Relaxed structures: Fm-3m LiF(100) on Fm-3m CaS(100)

2 cells of LiF(100) on 1 of CaS(100), with [010] along [011]; the film is strained by +1.3% and +1.3% in the plane and −0.6% along its normal. The learned potential PET-MAD placed the film on the substrate, for up to three pairs of terminations. DFT then relaxed up to 6 Å on each side of the interface, with the rest of the substrate held and the rest of the film rigid, and the same atoms of each slab alone.

The interface (7 Ca, 18 F, 18 Li and 7 S atoms), relaxed in r2SCAN+rVV10:
50
Lattice="4.0193 0 0 0 4.0193 0 0 0 50.4" pbc="T T F"
S 2.013 2.008 7.298
Ca 0.003 4.017 7.379
Ca 2.012 2.009 10.138
S 0.001 4.019 10.173
Ca 0 0 12.995
S 2.01 2.01 12.995
S 0 0 15.837
Ca 2.01 2.01 15.837
Ca 0 0 18.679
S 2.01 2.01 18.679
S 0.003 0.002 21.515
Ca 2.013 2.013 21.522
Ca 0.005 0.005 24.325
S 2.014 2.014 24.371
F 0.01 0.01 26.902
Li 2.017 0.007 27.205
Li 0.009 2.02 27.206
F 2.02 2.022 27.406
F 2.02 0.012 29.243
F 0.011 2.021 29.243
Li 2.021 2.021 29.25
Li 0.01 0.013 29.277
F 0.011 0.013 31.23
Li 2.02 0.011 31.231
Li 0.011 2.022 31.231
F 2.021 2.022 31.236
Li 0.011 0.013 33.209
F 2.021 0.013 33.209
F 0.011 2.023 33.209
Li 2.021 2.023 33.209
F 0.011 0.013 35.18
Li 2.021 0.013 35.18
Li 0.011 2.023 35.18
F 2.021 2.023 35.18
Li 0.011 0.013 37.15
F 2.021 0.013 37.15
F 0.011 2.023 37.15
Li 2.021 2.023 37.15
F 0.011 0.013 39.121
Li 2.021 0.013 39.121
Li 0.011 2.023 39.121
F 2.021 2.023 39.121
Li 0.017 0.015 41.106
F 2.022 0.013 41.094
F 0.013 2.022 41.094
Li 2.027 2.024 41.106
Li 2.024 0.011 43.025
Li 0.014 2.021 43.025
F 0.014 0.013 43.105
F 2.024 2.023 43.105

The strained slab of Fm-3m LiF(100) alone (18 F and 18 Li atoms), relaxed in r2SCAN+rVV10:
36
Lattice="4.0193 0 0 0 4.0193 0 0 0 30.24" pbc="T T F"
F 0.015 0.016 7.208
F 2.025 2.026 7.208
Li 2.024 0.013 7.269
Li 0.014 2.023 7.267
Li 0.015 0.012 9.192
F 2.024 0.016 9.206
F 0.015 2.026 9.206
Li 2.023 2.023 9.191
F 0.014 0.016 11.174
Li 2.023 0.015 11.176
Li 0.013 2.027 11.178
F 2.024 2.026 11.174
Li 0.014 0.016 13.151
F 2.024 0.016 13.151
F 0.014 2.026 13.151
Li 2.024 2.026 13.151
F 0.014 0.016 15.122
Li 2.024 0.016 15.122
Li 0.014 2.026 15.122
F 2.024 2.026 15.122
Li 0.014 0.016 17.092
F 2.024 0.016 17.092
F 0.014 2.026 17.092
Li 2.024 2.026 17.092
F 0.014 0.016 19.063
Li 2.024 0.016 19.063
Li 0.014 2.026 19.063
F 2.024 2.026 19.063
Li 0.02 0.018 21.047
F 2.025 0.016 21.036
F 0.015 2.025 21.036
Li 2.03 2.027 21.047
F 0.017 0.017 23.047
Li 2.026 0.014 22.967
Li 0.017 2.024 22.967
F 2.026 2.026 23.047
